Relaxed structures from a DFT study of one triplet O2 molecule in amorphous SiO2

They can include metastable forms, forms that only their symmetry keeps from distorting, and reference structures, such as a clean host or a free molecule. Many lattices were held, and may come from another functional. Learned potentials proposed many of the starting structures, and made any amorphous part.

A cell of the film with one added O2 (74 O and 36 Si atoms, net moment 2 μB), relaxed in r2SCAN+rVV10:
110
Lattice="11.7281 0.0129 -0.0083 0.0129 11.4017 0.174 -0.0083 0.174 11.5722" pbc="T T T"
Si 3.397 1.83 0.222
Si 11.464 8.777 0.234
Si 2.345 10.319 0.243
O 2.453 0.529 0.267
O 3.661 5.25 0.366
Si 5.258 5.376 0.508
O 0.788 9.952 0.532
O 8.764 6.428 0.846
O 7.854 11.149 0.94
O 11.356 3.285 1.032
O 3.241 9.489 1.316
O 10.838 8.019 1.534
O 5.857 9.447 1.527
O 3.834 2.452 1.662
Si 9.344 7.481 1.934
Si 7.338 9.974 1.926
O 8.351 8.739 2.04
O 5.464 5.65 2.094
O 2.209 6.848 2.057
Si 4.479 9.849 2.288
Si 0.063 3.67 2.538
O 4.379 11.429 2.496
Si 4.504 1.525 2.815
O 1.605 3.281 2.773
O 1.719 7.648 2.845
O 11.612 5.266 2.898
O 6.088 1.777 3.052
O 8.709 1.365 3.34
O 9.455 6.68 3.34
O 7.17 10.672 3.381
O 10.829 2.837 3.492
Si 4.928 5.554 3.633
Si 7.237 0.8 3.687
O 3.835 4.379 3.787
O 4.449 9.268 3.78
Si 2.703 3.245 3.967
Si 10.781 6.05 4.046
O 3.552 1.851 4.086
Si 9.428 2.551 4.184
O 8.341 3.762 4.185
O 4.187 6.826 4.287
O 6.278 5.388 4.498
O 11.476 7.307 4.815
Si 4.115 8.268 4.991
Si 7.317 4.444 5.25
O 10.488 4.982 5.245
O 7.025 0.79 5.281
O 1.821 3.364 5.313
O 2.637 8.643 5.55
O 9.741 2.111 5.701
O 6.437 3.295 5.97
O 9.589 8.833 5.984
Si 10.907 7.911 6.218
O 5.115 8.379 6.267
O 8.168 5.263 6.367
Si 6.665 1.789 6.493
Si 9.76 5.28 6.682
Si 2.061 3.702 6.859
O 2.231 5.316 6.923
O 0.398 8.678 6.944
O 9.364 11.149 6.91
Si 9.373 1.303 7.05
Si 2.007 8.823 7.029
O 5.317 1.247 7.145
O 10.32 6.713 7.148
Si 8.81 9.669 7.135
O 7.194 9.598 7.16
O 3.394 3.009 7.401
O 7.9 1.774 7.544
Si 5.806 8.89 7.641
O 2.378 10.236 7.722
O 0.841 3.228 7.793
O 10.108 4.203 7.818
O 2.697 7.677 7.979
O 10.494 1.64 8.154
Si 4.368 2.023 8.191
Si 2.223 6.171 8.286
Si 11.116 3.105 8.447
O 4.86 9.92 8.482
O 9.311 9.138 8.587
O 6.141 7.655 8.659
O 0.705 6.254 8.839
O 3.541 0.816 8.887
Si 3.44 10.603 8.903
O 5.318 2.943 9.148
O 3.078 5.375 9.412
O 11.206 3.272 10.042
O 7.904 6.12 9.973
O 8.493 11.202 10.04
Si 6.831 7.345 10.097
Si 8.884 9.623 10.064
O 2.859 10.087 10.33
Si 0.273 6.412 10.38
O 10.44 6.176 10.47
O 7.626 8.706 10.565
O 7.327 2.028 10.699
Si 5.894 2.743 10.658
O 2.691 3.184 10.921
Si 2.633 4.805 10.878
O 0.577 7.902 10.91
O 10.155 9.498 11.032
Si 8.339 0.845 11.108
Si 9.027 5.739 11.076
O 4.864 1.624 11.237
O 1.157 5.354 11.232
O 5.779 6.831 11.224
Si 10.342 3.099 11.401
O 9.104 4.161 11.404
O 9.728 1.599 11.495
O 5.905 4.158 11.482

A cell of the film with one added O2 (74 O and 36 Si atoms, net moment 2 μB), relaxed in r2SCAN+rVV10:
110
Lattice="11.7281 0.0129 -0.0083 0.0129 11.4017 0.174 -0.0083 0.174 11.5722" pbc="T T T"
O 2.464 0.544 0.2
Si 3.399 1.852 0.161
Si 11.469 8.804 0.152
Si 2.358 10.331 0.181
O 3.642 5.301 0.336
Si 5.247 5.404 0.447
O 0.791 9.983 0.432
O 8.79 6.466 0.772
O 7.842 11.174 0.871
O 11.371 3.307 0.953
O 3.218 9.49 1.282
O 10.864 8.058 1.469
O 5.854 9.458 1.471
O 3.838 2.47 1.601
Si 9.367 7.518 1.862
Si 7.337 9.995 1.859
O 5.48 5.657 2.033
O 8.364 8.769 1.969
O 4.367 0.044 2.244
Si 4.474 9.862 2.231
Si 0.072 3.699 2.459
O 1.606 3.284 2.708
Si 4.504 1.537 2.751
O 11.653 5.301 2.817
O 6.085 1.795 2.988
O 8.707 1.397 3.255
O 9.485 6.712 3.263
O 7.177 10.694 3.314
O 10.816 2.887 3.407
O 11.684 11.086 3.382
Si 7.242 0.824 3.615
Si 4.921 5.572 3.564
O 3.839 4.388 3.722
O 4.456 9.305 3.733
Si 2.704 3.255 3.902
O 3.549 1.859 4.022
Si 10.814 6.083 3.963
Si 9.422 2.585 4.103
O 8.327 3.79 4.116
O 4.154 6.853 4.173
O 6.259 5.424 4.453
O 0.14 10.893 4.589
O 11.513 7.338 4.736
Si 4.109 8.279 4.918
O 7.041 0.822 5.211
O 1.822 3.384 5.248
Si 7.311 4.475 5.186
O 10.5 5.014 5.156
O 2.636 8.659 5.486
O 9.749 2.13 5.613
O 6.436 3.323 5.911
O 9.608 8.855 5.907
Si 10.928 7.934 6.14
O 5.114 8.361 6.193
O 8.179 5.293 6.291
Si 6.677 1.815 6.425
Si 9.773 5.303 6.595
Si 2.074 3.714 6.795
O 9.356 11.169 6.829
O 2.267 5.325 6.867
O 0.408 8.693 6.889
Si 9.383 1.324 6.965
Si 2.016 8.837 6.97
O 5.336 1.257 7.079
O 10.338 6.733 7.064
O 7.199 9.59 7.067
Si 8.816 9.684 7.054
O 3.402 3.005 7.324
O 7.917 1.807 7.469
Si 5.812 8.888 7.559
O 0.856 3.251 7.734
O 10.121 4.219 7.725
O 2.386 10.248 7.67
O 2.712 7.691 7.916
O 10.51 1.656 8.066
Si 4.381 2.03 8.121
Si 2.243 6.184 8.228
Si 11.122 3.123 8.369
O 4.874 9.927 8.399
O 9.309 9.165 8.514
O 6.144 7.659 8.587
O 3.56 0.823 8.822
O 0.719 6.262 8.763
Si 3.46 10.609 8.842
O 5.322 2.961 9.075
O 3.091 5.402 9.369
O 7.898 6.136 9.917
O 11.194 3.292 9.964
Si 6.826 7.362 10.031
Si 8.878 9.646 9.991
O 8.49 11.227 9.973
Si 0.271 6.433 10.299
O 2.903 10.095 10.279
O 10.438 6.193 10.375
O 7.619 8.729 10.489
O 7.326 2.06 10.636
Si 5.89 2.769 10.588
Si 2.631 4.839 10.835
O 0.571 7.927 10.82
O 2.693 3.217 10.876
Si 8.334 0.87 11.042
Si 9.033 5.765 11.008
O 10.147 9.512 10.962
O 4.863 1.649 11.168
O 1.149 5.384 11.169
O 5.771 6.857 11.16
Si 10.344 3.12 11.332
O 9.11 4.189 11.349
O 9.725 1.622 11.43
O 5.879 4.187 11.407

A cell of the film with one added O2 (74 O and 36 Si atoms, net moment 2 μB), relaxed in r2SCAN+rVV10:
110
Lattice="11.7281 0.0129 -0.0083 0.0129 11.4017 0.174 -0.0083 0.174 11.5722" pbc="T T T"
O 2.499 0.498 0.299
Si 3.413 1.82 0.251
Si 11.486 8.77 0.28
Si 2.388 10.284 0.297
O 3.646 5.264 0.412
Si 5.248 5.384 0.528
O 0.819 9.942 0.56
O 8.776 6.461 0.913
O 7.856 11.171 0.978
O 11.367 3.283 1.111
O 3.244 9.457 1.413
O 10.879 8.027 1.597
O 5.88 9.445 1.584
O 3.822 2.455 1.693
Si 9.376 7.509 1.994
Si 7.359 9.994 1.971
O 5.465 5.64 2.115
O 8.392 8.775 2.092
Si 4.503 9.851 2.348
O 4.403 11.436 2.514
Si 0.076 3.681 2.616
Si 4.518 1.533 2.832
O 1.612 3.27 2.847
O 6.103 1.805 3.035
O 11.653 5.285 2.966
O 8.709 1.422 3.394
O 9.49 6.711 3.401
O 7.198 10.704 3.418
O 10.829 2.88 3.588
Si 4.91 5.579 3.647
Si 7.239 0.838 3.706
O 3.845 4.383 3.841
O 4.503 9.314 3.858
Si 2.725 3.235 4.026
O 3.589 1.85 4.121
Si 10.819 6.082 4.104
Si 9.402 2.621 4.24
O 8.332 3.848 4.189
O 4.13 6.86 4.24
O 6.257 5.478 4.528
O 11.526 7.345 4.855
Si 4.125 8.27 5.017
O 6.97 0.836 5.291
Si 7.303 4.521 5.258
O 10.498 5.031 5.314
O 1.855 3.32 5.379
O 2.655 8.658 5.586
O 9.635 2.206 5.78
O 6.414 3.362 5.953
O 9.657 8.937 5.999
Si 10.941 7.973 6.245
O 5.125 8.315 6.299
O 8.148 5.341 6.379
Si 6.571 1.848 6.477
Si 9.733 5.362 6.727
Si 1.991 3.688 6.928
O 2.19 5.299 6.97
O 0.434 8.713 6.994
O 9.306 11.221 6.97
O 5.187 1.329 7.071
Si 9.246 1.375 7.112
Si 2.044 8.825 7.074
O 7.218 9.555 7.147
O 10.301 6.799 7.17
Si 8.829 9.71 7.16
O 7.754 1.797 7.581
O 3.258 2.995 7.602
Si 5.844 8.843 7.654
O 0.702 3.243 7.775
O 2.453 10.218 7.785
O 10.034 4.326 7.913
O 2.71 7.656 8.009
Si 4.333 2.018 8.25
O 10.306 1.759 8.252
Si 2.211 6.161 8.328
Si 11.012 3.186 8.508
O 4.928 9.884 8.517
O 9.327 9.175 8.613
O 6.184 7.612 8.674
O 0.694 6.255 8.884
O 3.623 0.762 8.98
Si 3.516 10.555 8.974
O 5.336 2.921 9.166
O 0.034 10.9 9.188
O 0.641 0.429 9.511
O 3.068 5.372 9.456
O 7.912 6.111 10.048
O 11.183 3.333 10.101
Si 6.843 7.339 10.132
Si 8.9 9.626 10.101
O 8.524 11.21 10.091
Si 0.274 6.407 10.43
O 2.95 10.024 10.405
O 10.441 6.186 10.539
O 7.633 8.71 10.582
O 7.351 2.049 10.73
Si 5.91 2.75 10.681
Si 2.629 4.797 10.921
O 2.699 3.174 10.955
O 0.596 7.895 10.953
Si 8.356 0.862 11.149
O 10.155 9.463 11.09
Si 9.033 5.752 11.158
O 5.769 6.844 11.249
O 4.892 1.636 11.283
O 1.151 5.341 11.277
O 9.744 1.613 11.547
Si 10.347 3.12 11.477
O 5.895 4.174 11.488
O 9.107 4.18 11.514

A cell of the film with one added O2 (74 O and 36 Si atoms, net moment 2 μB), relaxed in r2SCAN+rVV10:
110
Lattice="11.5768 0.2785 -0.1733 0.2785 11.6497 -0.3982 -0.1733 -0.3982 12.0152" pbc="T T T"
O 2.843 7.27 -0.09
O 5.144 8.744 -0.089
Si 1.236 6.981 0.006
Si 5.302 3.13 0.094
O 0.296 8.312 0.115
Si 11.194 0.362 0.213
Si 0.323 3.048 0.582
Si 3.823 8.289 0.733
O 11.545 1.806 0.831
O 4.29 4.169 0.845
O 2.909 9.643 0.795
O 10.873 10.893 0.809
O 9.379 8.598 0.968
Si 10.865 9.292 1.016
O 1.825 3.328 1.088
O 10.869 4.331 1.109
O 5.785 2.046 1.221
O 1.049 6.263 1.425
Si 3.125 3.768 1.917
O 7.101 7.459 1.989
O 9.408 6.204 2.085
Si 8.704 7.649 2.127
O 4.399 7.66 2.12
Si 10.44 5.04 2.481
O 11.314 9.136 2.571
Si 5.143 1.789 2.712
O 3.696 2.522 2.775
O 2.758 4.983 2.923
Si 1.478 5.979 2.946
Si 5.821 7.859 2.92
O 4.877 0.244 3.128
O 5.976 9.439 3.191
O 9.744 3.923 3.375
O 0.133 5.289 3.535
O 9.028 8.336 3.575
O 6.166 2.519 3.726
O 1.827 7.322 3.762
O 1.182 0.544 3.851
Si 10.373 9.182 3.901
Si 5.471 10.79 3.885
O 0.982 1.73 4.079
O 5.872 6.994 4.292
O 9.924 10.674 4.298
O 9.42 1.658 4.525
Si 9.463 3.26 4.788
O 6.662 11.421 4.755
O 4.282 10.386 4.903
O 11.277 8.487 5.042
Si 6.455 3.271 5.12
O 7.985 3.766 5.214
Si 1.287 7.884 5.189
O 5.49 4.554 5.29
Si 9.572 0.395 5.518
O 2.066 9.236 5.578
Si 5.633 6.134 5.65
O 10.554 3.675 5.934
Si 3.249 10.183 6.125
O 1.569 6.685 6.226
O 6.246 2.183 6.302
O 4.25 6.674 6.296
O 10.923 0.607 6.376
Si 6.727 0.647 6.45
O 8.331 0.448 6.582
O 6.844 6.257 6.734
O 2.441 0.01 6.894
Si 2.875 6.341 7.098
Si 10.281 3.91 7.534
O 2.847 4.789 7.46
O 9.062 4.938 7.539
O 3.82 9.522 7.505
O 5.93 0.108 7.746
Si 10.899 1.106 7.917
O 3.228 2.315 7.943
Si 7.856 5.893 7.953
O 9.952 2.42 8.122
Si 2.366 0.974 8.178
O 10.635 11.479 8.338
O 2.768 7.27 8.42
O 7.157 9.534 8.373
O 0.814 1.291 8.489
O 11.47 4.52 8.461
O 8.519 7.279 8.474
Si 3.281 3.775 8.629
Si 6.749 11.065 8.694
Si 3.597 8.596 8.828
O 4.735 4.174 9.186
O 7.143 5.08 9.159
O 5.049 8.086 9.311
Si 8.117 8.597 9.296
O 2.962 0.242 9.474
Si 9.553 11.162 9.487
O 7.822 0.16 9.585
O 9.386 9.542 9.689
O 2.221 3.863 9.841
O 5.633 11.16 9.851
Si 0.655 4.176 10.07
Si 5.925 4.704 10.138
O 2.826 9.29 10.073
O 7.287 8.127 10.617
Si 4.033 0.347 10.663
Si 5.744 7.651 10.703
O 0.559 5.619 10.828
O 5.558 6.063 10.927
O 4.352 1.889 10.963
O 0.063 2.981 11.007
O 9.833 0.243 11.189
O 6.242 3.59 11.292
O 1.056 10.727 11.323
Si 2.541 10.128 11.445
O 3.631 11.324 11.563

A cell of the film with one added O2 (74 O and 36 Si atoms, net moment 2 μB), relaxed in r2SCAN+rVV10:
110
Lattice="11.5768 0.2785 -0.1733 0.2785 11.6497 -0.3982 -0.1733 -0.3982 12.0152" pbc="T T T"
O 3.804 11.72 -0.451
O 2.842 7.268 -0.091
O 5.144 8.744 -0.087
Si 1.234 6.979 0.007
Si 5.301 3.126 0.094
O 0.293 8.31 0.114
Si 11.194 0.361 0.211
Si 0.323 3.046 0.582
Si 3.822 8.286 0.733
O 11.548 1.802 0.832
O 4.295 4.17 0.846
O 2.907 9.639 0.796
O 10.867 10.891 0.804
O 9.375 8.598 0.967
Si 10.862 9.291 1.013
O 1.829 3.331 1.074
O 10.874 4.327 1.117
O 5.782 2.038 1.218
O 1.05 6.264 1.428
Si 3.125 3.767 1.911
O 7.101 7.455 1.992
O 9.41 6.205 2.083
Si 8.703 7.649 2.127
O 4.397 7.655 2.12
Si 10.44 5.041 2.484
O 11.313 9.135 2.568
Si 5.139 1.784 2.709
O 3.692 2.517 2.766
O 2.753 4.975 2.924
Si 1.478 5.978 2.949
Si 5.819 7.855 2.92
O 4.873 0.24 3.13
O 5.975 9.435 3.191
O 9.737 3.931 3.38
O 0.132 5.291 3.539
O 9.027 8.337 3.575
O 6.158 2.518 3.722
O 1.83 7.319 3.766
Si 10.373 9.185 3.899
Si 5.471 10.785 3.886
O 1.008 2.096 4.154
O 5.866 6.989 4.292
O 9.924 10.678 4.292
O 9.407 1.665 4.524
Si 9.448 3.267 4.789
O 6.662 11.417 4.754
O 4.285 10.38 4.907
O 11.278 8.492 5.041
O 1.67 2.486 5.106
Si 6.442 3.27 5.117
O 7.969 3.775 5.211
Si 1.286 7.88 5.192
O 5.474 4.55 5.289
Si 9.568 0.4 5.513
Si 5.622 6.13 5.649
O 2.071 9.226 5.59
O 10.536 3.681 5.938
Si 3.255 10.175 6.132
O 1.559 6.676 6.228
O 6.24 2.18 6.299
O 4.239 6.672 6.293
Si 6.725 0.645 6.449
O 10.921 0.616 6.368
O 8.33 0.448 6.58
O 6.831 6.252 6.734
O 2.444 0.001 6.9
Si 2.867 6.337 7.099
Si 10.27 3.911 7.539
O 2.842 4.786 7.464
O 9.049 4.936 7.545
O 3.831 9.517 7.511
O 5.929 0.109 7.745
Si 10.897 1.108 7.912
O 3.232 2.312 7.947
Si 7.845 5.894 7.954
O 9.948 2.419 8.124
Si 2.365 0.973 8.177
O 10.633 11.479 8.33
O 2.762 7.269 8.419
O 7.149 9.535 8.377
O 0.812 1.295 8.48
O 11.46 4.522 8.463
O 8.51 7.281 8.47
Si 3.276 3.772 8.634
Si 6.746 11.068 8.695
Si 3.6 8.589 8.831
O 4.725 4.179 9.196
O 7.134 5.085 9.162
O 5.047 8.07 9.315
Si 8.113 8.598 9.296
O 2.953 0.242 9.478
Si 9.553 11.162 9.482
O 7.821 0.16 9.583
O 9.384 9.543 9.685
O 2.211 3.855 9.841
O 5.629 11.165 9.851
Si 0.646 4.173 10.071
Si 5.92 4.704 10.145
O 2.829 9.286 10.075
O 7.287 8.127 10.62
Si 4.027 0.347 10.664
Si 5.746 7.646 10.71
O 0.556 5.616 10.831
O 5.562 6.06 10.943
O 4.344 1.89 10.964
O 0.051 2.979 11.007
O 9.838 0.244 11.182
O 6.243 3.583 11.29
O 1.056 10.723 11.323
Si 2.541 10.125 11.446

A cell of the film with one added O2 (74 O and 36 Si atoms, net moment 2 μB), relaxed in r2SCAN+rVV10:
110
Lattice="11.5768 0.2785 -0.1733 0.2785 11.6497 -0.3982 -0.1733 -0.3982 12.0152" pbc="T T T"
O 3.812 11.724 -0.451
O 2.849 7.276 -0.096
O 5.146 8.759 -0.085
Si 1.241 6.987 -0.004
Si 5.296 3.139 0.097
O 0.304 8.321 0.097
Si 11.189 0.371 0.211
O 7.636 11.094 0.529
Si 0.309 3.057 0.573
Si 3.823 8.298 0.732
O 11.527 1.817 0.834
O 4.277 4.176 0.838
O 2.904 9.649 0.794
O 10.871 10.89 0.797
O 9.393 8.575 0.958
Si 10.872 9.289 1.004
O 1.812 3.338 1.076
O 10.863 4.355 1.091
O 5.774 2.061 1.231
O 1.047 6.281 1.42
O 7.989 11.334 1.677
Si 3.11 3.776 1.908
O 7.098 7.479 1.987
O 9.378 6.19 2.104
Si 8.703 7.649 2.126
O 4.396 7.67 2.12
Si 10.436 5.041 2.475
O 11.321 9.137 2.56
Si 5.12 1.797 2.718
O 3.673 2.528 2.769
O 2.746 4.989 2.916
Si 1.472 5.992 2.941
Si 5.818 7.87 2.921
O 4.85 0.25 3.129
O 5.971 9.449 3.198
O 9.778 3.893 3.358
O 0.123 5.307 3.525
O 9.032 8.347 3.567
O 6.136 2.522 3.739
O 1.829 7.329 3.763
Si 10.379 9.19 3.89
Si 5.467 10.804 3.887
O 5.868 6.997 4.29
O 9.933 10.684 4.279
O 9.389 1.664 4.542
O 6.66 11.451 4.741
Si 9.455 3.268 4.779
O 4.291 10.395 4.917
O 11.281 8.502 5.037
Si 6.455 3.286 5.12
O 7.979 3.81 5.169
Si 1.289 7.891 5.189
O 5.48 4.56 5.303
Si 9.571 0.393 5.518
O 2.074 9.239 5.582
Si 5.626 6.142 5.652
O 10.542 3.684 5.929
Si 3.253 10.188 6.133
O 1.563 6.69 6.227
O 6.295 2.202 6.313
O 4.242 6.685 6.294
O 10.924 0.611 6.371
Si 6.738 0.653 6.448
O 8.337 0.417 6.59
O 6.835 6.269 6.737
O 2.439 0.013 6.901
Si 2.87 6.349 7.099
Si 10.27 3.914 7.53
O 2.845 4.797 7.462
O 9.043 4.933 7.536
O 3.823 9.529 7.513
O 5.928 0.113 7.736
Si 10.898 1.111 7.913
O 3.233 2.32 7.943
Si 7.848 5.899 7.955
O 9.947 2.422 8.115
Si 2.364 0.982 8.18
O 10.635 11.485 8.337
O 2.762 7.278 8.421
O 7.155 9.537 8.37
O 0.811 1.303 8.484
O 11.457 4.528 8.456
O 8.521 7.282 8.472
Si 3.278 3.78 8.63
Si 6.746 11.069 8.685
Si 3.594 8.601 8.832
O 4.726 4.185 9.196
O 7.134 5.094 9.165
O 5.044 8.089 9.316
Si 8.116 8.601 9.293
O 2.953 0.252 9.481
Si 9.549 11.168 9.484
O 7.817 0.163 9.581
O 9.382 9.548 9.689
O 2.21 3.857 9.835
O 5.628 11.164 9.84
Si 0.646 4.177 10.063
Si 5.918 4.715 10.146
O 2.82 9.297 10.075
O 7.286 8.132 10.615
Si 4.033 0.352 10.662
Si 5.743 7.659 10.708
O 0.561 5.62 10.823
O 5.552 6.073 10.937
O 4.358 1.892 10.963
O 0.048 2.982 10.996
O 9.828 0.249 11.187
O 6.239 3.6 11.298
O 1.059 10.749 11.326
Si 2.54 10.138 11.446

A cell of the film with one added O2 (74 O and 36 Si atoms, net moment 2 μB), relaxed in r2SCAN+rVV10:
110
Lattice="11.5768 0.2785 -0.1733 0.2785 11.6497 -0.3982 -0.1733 -0.3982 12.0152" pbc="T T T"
O 2.836 7.26 -0.076
O 5.133 8.738 -0.085
Si 1.227 6.979 0.015
Si 5.297 3.138 0.088
O 0.292 8.315 0.12
Si 11.196 0.367 0.218
Si 0.334 3.052 0.578
Si 3.813 8.288 0.738
O 11.585 1.803 0.83
O 4.301 4.185 0.847
O 2.893 9.639 0.789
O 10.885 10.9 0.823
O 9.378 8.612 0.971
Si 10.866 9.3 1.024
O 1.832 3.356 1.081
O 10.863 4.316 1.109
O 5.78 2.051 1.213
O 1.029 6.266 1.435
Si 3.132 3.784 1.915
O 7.101 7.47 1.979
O 9.413 6.212 2.072
O 4.394 7.667 2.126
Si 8.704 7.656 2.123
Si 10.433 5.038 2.475
O 11.308 9.141 2.582
Si 5.144 1.799 2.708
O 3.698 2.535 2.773
O 2.76 4.995 2.923
Si 5.822 7.87 2.914
Si 1.469 5.976 2.951
O 4.879 0.257 3.134
O 5.97 9.45 3.186
O 9.716 3.937 3.374
O 0.129 5.271 3.535
O 9.021 8.335 3.576
O 6.175 2.532 3.713
O 1.815 7.317 3.768
Si 10.365 9.181 3.912
Si 5.467 10.797 3.888
O 5.888 7.005 4.285
O 9.915 10.67 4.32
O 9.445 1.662 4.523
Si 9.465 3.264 4.789
O 6.659 11.416 4.764
O 4.277 10.396 4.907
O 11.268 8.475 5.048
Si 6.453 3.274 5.116
O 7.987 3.749 5.24
Si 1.282 7.886 5.193
O 5.502 4.566 5.277
Si 9.569 0.402 5.526
Si 5.646 6.144 5.64
O 2.055 9.248 5.559
O 10.562 3.696 5.924
Si 3.236 10.185 6.122
O 1.582 6.699 6.239
O 6.212 2.185 6.29
O 4.258 6.679 6.277
O 10.912 0.609 6.397
Si 6.713 0.657 6.452
O 8.32 0.478 6.58
O 6.85 6.272 6.729
O 2.424 0.008 6.902
Si 2.895 6.333 7.09
O 2.861 4.775 7.429
Si 10.29 3.944 7.523
O 9.09 4.995 7.525
O 3.801 9.511 7.499
O 5.921 0.128 7.754
Si 10.882 1.138 7.928
O 3.228 2.308 7.949
Si 7.862 5.917 7.951
O 9.942 2.459 8.113
Si 2.35 0.977 8.181
O 0.262 8.665 8.234
O 2.82 7.229 8.435
O 7.151 9.566 8.386
O 10.6 11.537 8.371
O 0.802 1.315 8.49
O 11.483 4.537 8.456
O 8.498 7.309 8.488
O 11.471 7.861 8.498
Si 3.287 3.776 8.616
Si 6.732 11.093 8.708
Si 3.603 8.588 8.827
O 7.158 5.075 9.145
O 4.743 4.178 9.166
O 5.065 8.115 9.315
Si 8.104 8.628 9.314
O 2.935 0.242 9.481
Si 9.524 11.204 9.519
O 7.793 0.198 9.616
O 9.364 9.582 9.714
O 2.231 3.885 9.83
O 5.608 11.176 9.857
Si 0.663 4.182 10.067
Si 5.932 4.706 10.12
O 2.819 9.274 10.07
O 7.284 8.151 10.638
Si 4.006 0.356 10.669
Si 5.745 7.66 10.707
O 0.554 5.615 10.84
O 5.568 6.068 10.906
O 4.324 1.899 10.97
O 0.074 2.982 11.001
O 9.81 0.269 11.227
O 6.237 3.588 11.275
O 1.034 10.71 11.299
Si 2.523 10.12 11.435
O 3.604 11.323 11.563

A cell of the film with one added O2 (74 O and 36 Si atoms, net moment 2 μB), relaxed in r2SCAN+rVV10:
110
Lattice="11.5768 0.2785 -0.1733 0.2785 11.6497 -0.3982 -0.1733 -0.3982 12.0152" pbc="T T T"
O 2.816 7.32 -0.062
O 5.12 8.795 -0.063
O 3.511 0.119 -0.024
Si 1.208 7.036 0.033
Si 5.282 3.182 0.118
O 0.269 8.368 0.14
Si 11.181 0.418 0.227
Si 0.301 3.103 0.61
Si 3.8 8.337 0.759
O 2.886 9.691 0.822
O 10.85 10.955 0.823
O 11.54 1.856 0.853
O 4.277 4.227 0.869
O 9.346 8.676 0.99
Si 10.839 9.356 1.036
O 1.806 3.396 1.099
O 5.764 2.096 1.243
O 10.843 4.367 1.157
O 1.019 6.317 1.452
Si 3.105 3.827 1.934
O 7.081 7.513 2.016
O 9.407 6.284 2.087
O 4.376 7.704 2.143
Si 8.683 7.718 2.147
Si 10.414 5.107 2.511
O 11.29 9.198 2.591
Si 5.119 1.843 2.734
O 3.672 2.576 2.788
O 2.734 5.037 2.945
Si 5.797 7.909 2.943
Si 1.455 6.034 2.972
O 4.853 0.3 3.158
O 5.944 9.491 3.21
O 9.676 4.031 3.42
O 0.112 5.343 3.566
O 9.004 8.401 3.598
O 6.14 2.58 3.744
O 1.805 7.377 3.788
Si 10.351 9.246 3.923
Si 5.448 10.841 3.91
O 1.009 2.252 4.285
O 5.847 7.047 4.317
O 9.906 10.741 4.317
O 9.411 1.729 4.527
Si 9.426 3.328 4.818
O 6.647 11.461 4.777
O 4.262 10.442 4.933
Si 6.413 3.32 5.149
O 11.256 8.55 5.063
O 1.754 2.624 5.183
Si 1.264 7.937 5.215
O 7.945 3.801 5.271
O 5.456 4.609 5.315
Si 9.554 0.47 5.526
O 2.051 9.283 5.613
Si 5.605 6.187 5.675
O 10.518 3.74 5.963
O 1.54 6.732 6.249
Si 3.233 10.231 6.158
O 6.182 2.224 6.318
O 4.22 6.727 6.319
O 10.903 0.682 6.389
Si 6.7 0.7 6.467
O 8.31 0.535 6.586
O 6.815 6.311 6.758
O 2.42 0.056 6.931
Si 2.847 6.391 7.122
O 2.82 4.839 7.488
O 3.811 9.57 7.535
Si 10.252 3.968 7.565
O 9.033 4.996 7.572
O 5.915 0.155 7.767
Si 10.874 1.163 7.936
O 3.205 2.365 7.983
Si 7.826 5.95 7.98
Si 2.341 1.024 8.212
O 9.928 2.476 8.151
O 10.604 11.527 8.34
O 2.742 7.323 8.443
O 7.133 9.587 8.405
O 0.789 1.341 8.518
O 11.443 4.577 8.488
O 8.492 7.335 8.501
Si 3.252 3.829 8.661
Si 6.729 11.12 8.72
Si 3.581 8.642 8.854
O 4.703 4.233 9.221
O 7.112 5.138 9.184
O 5.03 8.122 9.338
Si 8.094 8.652 9.327
O 2.934 0.29 9.509
Si 9.534 11.216 9.504
O 7.802 0.215 9.61
O 9.365 9.598 9.716
O 2.19 3.919 9.871
O 5.612 11.22 9.875
Si 0.624 4.234 10.098
O 2.813 9.336 10.101
Si 5.9 4.757 10.168
O 7.267 8.181 10.649
Si 4.01 0.399 10.692
Si 5.725 7.699 10.735
O 0.528 5.677 10.854
O 4.324 1.943 10.991
O 0.026 3.043 11.037
O 5.542 6.113 10.968
O 9.829 0.305 11.195
O 6.224 3.636 11.313
O 1.041 10.775 11.341
Si 2.525 10.177 11.47
